Relaxed structures: P4/nmm SnO(001) on I4/mmm Ba2ZrO4(001)

5 cells of SnO(001) on 4 of Ba2ZrO4(001), with [2-10] along [010]; the film is strained by −1.5% and −1.5% in the plane and +1.3% along its normal. The learned potential PET-MAD placed the film on the substrate, for up to three pairs of terminations. DFT then relaxed up to 6 Å on each side of the interface, with the rest of the substrate held and the rest of the film rigid, and the same atoms of each slab alone.

The interface (24 Ba, 98 O, 50 Sn and 12 Zr atoms), relaxed in r2SCAN+rVV10:
184
Lattice="8.3632 0 0 0 8.3632 0 0 0 56" pbc="T T F"
O 4.17 0.004 6.5
O 8.352 0.004 6.5
O 4.17 4.186 6.5
O 8.352 4.186 6.5
Ba 2.094 2.093 6.619
Ba 6.276 2.093 6.619
Ba 2.094 6.275 6.619
Ba 6.276 6.275 6.619
Zr 4.179 0.002 8.565
Zr 8.36 0.002 8.565
O 4.175 2.093 8.57
O 8.357 2.093 8.57
O 2.086 4.179 8.568
Zr 4.179 4.184 8.565
O 6.268 4.179 8.568
Zr 8.36 4.184 8.565
O 4.175 6.275 8.57
O 8.357 6.275 8.57
O 2.086 8.36 8.568
O 6.268 8.36 8.568
Ba 2.088 2.091 10.573
Ba 6.269 2.091 10.573
Ba 2.088 6.273 10.573
Ba 6.269 6.273 10.573
O 4.176 0.008 10.715
O 8.358 0.008 10.715
O 4.176 4.19 10.715
O 8.358 4.19 10.715
O 2.091 2.091 13.178
O 6.272 2.091 13.178
O 2.091 6.272 13.178
O 6.272 6.272 13.178
Ba 0 0 13.314
Ba 4.182 0 13.314
Ba 0 4.182 13.314
Ba 4.182 4.182 13.314
O 2.091 0 15.296
O 6.272 0 15.296
O 0 2.091 15.296
Zr 2.091 2.091 15.296
O 4.182 2.091 15.296
Zr 6.272 2.091 15.296
O 2.091 4.182 15.296
O 6.272 4.182 15.296
O 0 6.272 15.296
Zr 2.091 6.272 15.296
O 4.182 6.272 15.296
Zr 6.272 6.272 15.296
Ba 0 0 17.279
Ba 4.182 0 17.279
Ba 0 4.182 17.279
Ba 4.182 4.182 17.279
O 2.091 2.091 17.415
O 6.272 2.091 17.415
O 2.091 6.272 17.415
O 6.272 6.272 17.415
O 0.008 0.096 19.891
O 0.004 4.104 19.897
O 4.178 4.255 19.897
O 4.18 8.256 19.891
Ba 2.073 2.095 20.026
Ba 6.293 2.095 20.025
Ba 2.112 6.264 20.026
Ba 6.253 6.262 20.025
O 4.18 2.078 21.906
O 0.004 6.277 21.913
Zr 0.003 0.003 22.021
Zr 0.003 4.183 22.039
O 2.091 4.179 22.042
Zr 4.18 4.173 22.04
O 6.273 4.179 22.024
O 2.093 8.358 22.031
Zr 4.182 8.353 22.023
O 6.275 8.359 22.015
O 0.008 2.094 22.135
O 4.177 6.261 22.142
Ba 2.163 2.065 24
Ba 6.211 2.076 23.965
Ba 2.018 6.291 24.001
Ba 6.341 6.284 23.975
O 4.19 0.15 24.09
O 4.186 3.956 24.097
O 8.353 4.389 24.099
O 0.003 8.208 24.09
Sn 5.622 1.565 27.588
Sn 0.586 3.21 27.568
Sn 3.935 4.951 27.567
Sn 7.256 6.595 27.588
Sn 2.252 8.259 27.586
O 3.949 0.751 28.72
O 4.783 3.263 28.712
O 2.261 4.078 28.734
O 8.103 4.892 28.702
O 0.554 7.405 28.736
O 1.437 1.54 28.789
O 7.293 2.393 28.775
O 5.594 5.771 28.791
O 3.075 6.618 28.792
O 6.435 8.267 28.761
Sn 8.114 0.721 29.94
Sn 3.111 2.417 29.907
Sn 6.443 4.079 29.915
Sn 1.405 5.739 29.909
Sn 4.76 7.442 29.94
Sn 5.604 1.571 32.426
Sn 0.586 3.244 32.426
Sn 3.931 4.916 32.426
Sn 7.276 6.589 32.426
Sn 2.258 8.261 32.426
O 3.931 0.734 33.596
O 1.422 1.571 33.597
O 7.276 2.406 33.596
O 4.767 3.244 33.597
O 2.258 4.079 33.596
O 8.113 4.916 33.597
O 5.603 5.752 33.596
O 3.095 6.589 33.597
O 0.585 7.424 33.596
O 6.44 8.262 33.597
Sn 8.114 0.734 34.767
Sn 3.096 2.407 34.767
Sn 6.441 4.079 34.767
Sn 1.423 5.752 34.767
Sn 4.769 7.425 34.767
Sn 5.604 1.571 37.258
Sn 0.586 3.244 37.258
Sn 3.931 4.916 37.258
Sn 7.276 6.589 37.258
Sn 2.258 8.261 37.258
O 3.931 0.734 38.427
O 1.422 1.571 38.428
O 7.276 2.406 38.427
O 4.767 3.244 38.428
O 2.258 4.079 38.427
O 8.113 4.916 38.428
O 5.603 5.752 38.427
O 3.095 6.589 38.428
O 0.585 7.424 38.427
O 6.44 8.262 38.428
Sn 8.114 0.734 39.598
Sn 3.096 2.407 39.598
Sn 6.441 4.079 39.598
Sn 1.423 5.752 39.598
Sn 4.769 7.425 39.598
Sn 5.604 1.571 42.089
Sn 0.586 3.244 42.089
Sn 3.931 4.916 42.089
Sn 7.276 6.589 42.089
Sn 2.258 8.261 42.089
O 3.931 0.734 43.259
O 1.422 1.571 43.26
O 7.276 2.406 43.259
O 4.767 3.244 43.26
O 2.258 4.079 43.259
O 8.113 4.916 43.26
O 5.603 5.752 43.259
O 3.095 6.589 43.26
O 0.585 7.424 43.259
O 6.44 8.262 43.26
Sn 8.114 0.734 44.43
Sn 3.096 2.407 44.43
Sn 6.441 4.079 44.43
Sn 1.423 5.752 44.43
Sn 4.769 7.425 44.43
Sn 5.605 1.577 47.015
Sn 0.587 3.25 47.015
Sn 3.932 4.922 47.015
Sn 7.277 6.595 47.015
Sn 2.259 8.268 47.015
O 3.931 0.741 48.183
O 1.423 1.577 48.19
O 7.277 2.414 48.183
O 4.768 3.25 48.19
O 2.259 4.087 48.183
O 8.114 4.923 48.19
O 5.604 5.759 48.183
O 3.096 6.595 48.19
O 0.586 7.432 48.183
O 6.441 8.268 48.19
Sn 8.114 0.741 49.369
Sn 3.096 2.414 49.369
Sn 6.441 4.086 49.369
Sn 1.423 5.759 49.369
Sn 4.769 7.431 49.369

The strained slab of P4/nmm SnO(001) alone (50 O and 50 Sn atoms), relaxed in r2SCAN+rVV10:
100
Lattice="8.3632 0 0 0 8.3632 0 0 0 35.84" pbc="T T F"
Sn 5.604 1.565 7.014
Sn 0.586 3.238 7.014
Sn 3.931 4.91 7.014
Sn 7.276 6.583 7.014
Sn 2.258 8.256 7.014
O 3.931 0.729 8.19
O 1.422 1.565 8.19
O 7.276 2.401 8.19
O 4.767 3.238 8.19
O 2.258 4.074 8.19
O 8.112 4.91 8.19
O 5.603 5.747 8.19
O 3.094 6.583 8.19
O 0.586 7.419 8.19
O 6.44 8.255 8.19
Sn 8.113 0.729 9.361
Sn 3.095 2.401 9.361
Sn 6.44 4.074 9.361
Sn 1.422 5.747 9.361
Sn 4.767 7.419 9.361
Sn 5.604 1.56 11.922
Sn 0.586 3.232 11.922
Sn 3.931 4.905 11.922
Sn 7.277 6.578 11.922
Sn 2.259 8.251 11.922
O 3.931 0.723 13.092
O 1.422 1.56 13.093
O 7.276 2.395 13.092
O 4.768 3.233 13.093
O 2.258 4.068 13.092
O 8.113 4.905 13.093
O 5.604 5.741 13.092
O 3.095 6.578 13.093
O 0.586 7.413 13.092
O 6.44 8.251 13.093
Sn 8.114 0.723 14.263
Sn 3.096 2.396 14.263
Sn 6.441 4.068 14.263
Sn 1.423 5.741 14.263
Sn 4.769 7.414 14.263
Sn 5.604 1.56 16.754
Sn 0.586 3.232 16.754
Sn 3.931 4.905 16.754
Sn 7.277 6.578 16.754
Sn 2.259 8.251 16.754
O 3.931 0.723 17.923
O 1.422 1.56 17.924
O 7.276 2.395 17.923
O 4.768 3.233 17.924
O 2.258 4.068 17.923
O 8.113 4.905 17.924
O 5.604 5.741 17.923
O 3.095 6.578 17.924
O 0.586 7.413 17.923
O 6.44 8.251 17.924
Sn 8.114 0.723 19.094
Sn 3.096 2.396 19.094
Sn 6.441 4.068 19.094
Sn 1.423 5.741 19.094
Sn 4.769 7.414 19.094
Sn 5.604 1.56 21.585
Sn 0.586 3.232 21.585
Sn 3.931 4.905 21.585
Sn 7.277 6.578 21.585
Sn 2.259 8.251 21.585
O 3.931 0.723 22.755
O 1.422 1.56 22.756
O 7.276 2.395 22.755
O 4.768 3.233 22.756
O 2.258 4.068 22.755
O 8.113 4.905 22.756
O 5.604 5.741 22.755
O 3.095 6.578 22.756
O 0.586 7.413 22.755
O 6.44 8.251 22.756
Sn 8.114 0.723 23.926
Sn 3.096 2.396 23.926
Sn 6.441 4.068 23.926
Sn 1.423 5.741 23.926
Sn 4.769 7.414 23.926
Sn 5.605 1.566 26.511
Sn 0.587 3.239 26.511
Sn 3.932 4.911 26.511
Sn 7.277 6.584 26.511
Sn 2.26 8.257 26.511
O 3.932 0.73 27.679
O 1.423 1.566 27.686
O 7.277 2.403 27.679
O 4.769 3.239 27.686
O 2.259 4.076 27.679
O 8.114 4.912 27.686
O 5.604 5.748 27.679
O 3.096 6.584 27.686
O 0.586 7.421 27.679
O 6.441 8.257 27.686
Sn 8.114 0.73 28.865
Sn 3.096 2.403 28.865
Sn 6.442 4.075 28.865
Sn 1.424 5.748 28.865
Sn 4.769 7.42 28.865
